Relaxed surfaces of Hf6BeSb2 (P-62m)

Miller indices refer to the conventional cell with roughly a = 7.5 Å, c = 3.7 Å. A slab's termination, or an adsorbate's site, needn't be the most stable one. Unless it was free, the lattice is the bulk crystal's, which may come from another functional.

A (10-10) slab with Hf2Sb2 beyond the crystal's formula (2 Be, 14 Hf and 6 Sb atoms), relaxed in PBEsol:
22
Lattice="3.6948 0 0 0 7.4803 0 0 0 30.1155" pbc="T T F"
Sb 1.847 7.429 7.44
Hf 0 1.988 8.239
Hf 0 6.104 9.319
Sb 1.847 3.813 9.516
Hf 1.847 0.907 10.329
Hf 0 3.01 11.782
Hf 1.847 5.724 11.809
Be 0 7.472 11.835
Hf 1.847 0.896 13.349
Sb 1.847 3.757 13.97
Hf 0 6.018 14.388
Hf 0 2.278 15.727
Sb 1.847 0.017 16.146
Hf 1.847 4.636 16.767
Hf 1.847 1.984 18.307
Be 0 3.732 18.281
Hf 0 6.75 18.334
Hf 1.847 4.647 19.786
Sb 1.847 0.073 20.6
Hf 0 2.364 20.797
Hf 0 5.728 21.877
Sb 1.847 3.689 22.676

A (10-10) slab with Hf2Sb4 beyond the crystal's formula (4 Be, 26 Hf and 12 Sb atoms), relaxed in PBEsol:
42
Lattice="7.4803 0 0 0 7.3897 0 0 0 30.1155" pbc="T T F"
Sb 0.027 1.954 7.501
Sb 0.027 5.436 7.501
Hf 1.907 0 8.132
Hf 6.062 0 9.335
Hf 6.042 3.695 9.32
Sb 3.745 1.856 9.556
Sb 3.745 5.533 9.556
Hf 0.877 1.839 10.313
Hf 0.877 5.551 10.313
Hf 2.998 0 11.804
Be 7.463 0 11.841
Hf 5.725 1.849 11.808
Be 0.006 3.695 11.8
Hf 3.02 3.695 11.803
Hf 5.725 5.541 11.808
Hf 0.895 1.852 13.34
Hf 0.895 5.538 13.34
Sb 3.749 1.846 13.981
Sb 3.749 5.544 13.981
Hf 6.01 0 14.385
Hf 6.01 3.695 14.382
Hf 2.27 0 15.731
Hf 2.27 3.695 15.734
Sb 0.009 1.846 16.135
Sb 0.009 5.544 16.135
Hf 4.635 1.852 16.776
Hf 4.635 5.538 16.776
Be 3.722 0 18.275
Hf 6.739 0 18.312
Hf 1.985 1.849 18.308
Be 3.746 3.695 18.315
Hf 6.76 3.695 18.312
Hf 1.985 5.541 18.308
Hf 4.617 1.839 19.802
Hf 4.617 5.551 19.802
Sb 0.004 1.856 20.56
Sb 0.004 5.533 20.56
Hf 2.322 0 20.781
Hf 2.302 3.695 20.796
Hf 5.647 0 21.984
Sb 3.767 1.954 22.615
Sb 3.767 5.436 22.615

A (10-10) slab with Sb2 beyond the crystal's formula (4 Be, 24 Hf and 10 Sb atoms), relaxed in PBEsol:
38
Lattice="7.4803 0 0 0 7.3897 0 0 0 30.1155" pbc="T T F"
Sb 7.359 1.847 7.601
Hf 5.946 0.107 9.41
Hf 5.946 3.587 9.41
Sb 3.698 5.542 9.547
Sb 3.675 1.847 9.639
Hf 0.854 1.847 10.27
Hf 0.886 5.542 10.264
Be 0.04 3.697 11.794
Hf 3.011 3.716 11.825
Hf 5.739 5.542 11.765
Be 0.04 7.387 11.794
Hf 3.011 7.368 11.825
Hf 5.733 1.847 11.864
Hf 0.905 1.847 13.344
Hf 0.905 5.542 13.313
Sb 3.75 1.847 13.99
Sb 3.77 5.542 13.996
Hf 6.024 3.701 14.375
Hf 6.024 7.384 14.375
Hf 2.283 3.701 15.741
Hf 2.283 7.384 15.741
Sb 0.009 1.847 16.126
Sb 0.03 5.542 16.12
Hf 4.645 1.847 16.772
Hf 4.646 5.542 16.803
Hf 1.993 1.847 18.252
Be 3.78 3.697 18.322
Hf 6.751 3.716 18.29
Be 3.78 7.387 18.322
Hf 6.751 7.368 18.29
Hf 1.999 5.542 18.351
Hf 4.594 1.847 19.846
Hf 4.627 5.542 19.852
Sb 7.415 1.847 20.477
Sb 7.438 5.542 20.569
Hf 2.206 0.107 20.706
Hf 2.206 3.587 20.706
Sb 3.618 1.847 22.515

A (10-10) slab (2 Be, 12 Hf and 4 Sb atoms), relaxed in PBEsol:
18
Lattice="3.6948 0 0 0 7.4803 0 0 0 26.5949" pbc="T T F"
Sb 1.847 3.7 7.819
Hf 0 5.978 7.786
Hf 1.847 0.868 8.52
Be 0 0.04 10.036
Hf 0 2.966 10.038
Hf 1.847 5.733 10.079
Hf 1.847 0.892 11.57
Sb 1.847 3.74 12.227
Hf 0 6.007 12.626
Hf 0 2.266 13.969
Sb 1.847 0 14.368
Hf 1.847 4.632 15.025
Hf 1.847 1.992 16.516
Be 0 3.78 16.559
Hf 0 6.706 16.557
Hf 1.847 4.608 18.075
Hf 0 2.238 18.809
Sb 1.847 7.44 18.776

A (10-10) slab with Hf4Sb2 beyond the crystal's formula (4 Be, 28 Hf and 10 Sb atoms), relaxed in PBEsol:
42
Lattice="7.4803 0 0 0 7.3897 0 0 0 30.1155" pbc="T T F"
Sb 7.417 1.847 7.408
Hf 1.861 3.776 8.33
Hf 1.861 7.308 8.33
Hf 6.154 3.717 9.349
Hf 6.154 7.368 9.349
Sb 3.816 1.847 9.453
Sb 3.832 5.542 9.529
Hf 0.913 1.847 10.336
Hf 0.885 5.542 10.368
Hf 3.016 0.013 11.766
Hf 5.728 1.847 11.794
Hf 3.016 3.682 11.766
Hf 5.741 5.542 11.821
Be 0.007 0.013 11.857
Be 0.007 3.682 11.857
Hf 0.911 1.847 13.359
Hf 0.906 5.542 13.356
Sb 3.768 1.847 13.964
Sb 3.763 5.542 13.961
Hf 6.028 0.001 14.395
Hf 6.028 3.694 14.395
Hf 2.288 0.001 15.721
Hf 2.288 3.694 15.721
Sb 0.028 1.847 16.151
Sb 0.023 5.542 16.155
Hf 4.651 1.847 16.756
Hf 4.646 5.542 16.759
Be 3.747 0.013 18.258
Hf 6.756 0.013 18.35
Hf 1.988 1.847 18.322
Be 3.747 3.682 18.258
Hf 6.756 3.682 18.35
Hf 2.001 5.542 18.294
Hf 4.625 5.542 19.748
Hf 4.653 1.847 19.779
Sb 0.092 5.542 20.587
Sb 0.076 1.847 20.663
Hf 2.414 3.717 20.767
Hf 2.414 7.368 20.767
Hf 5.601 3.776 21.786
Hf 5.601 7.308 21.786
Sb 3.677 1.847 22.707
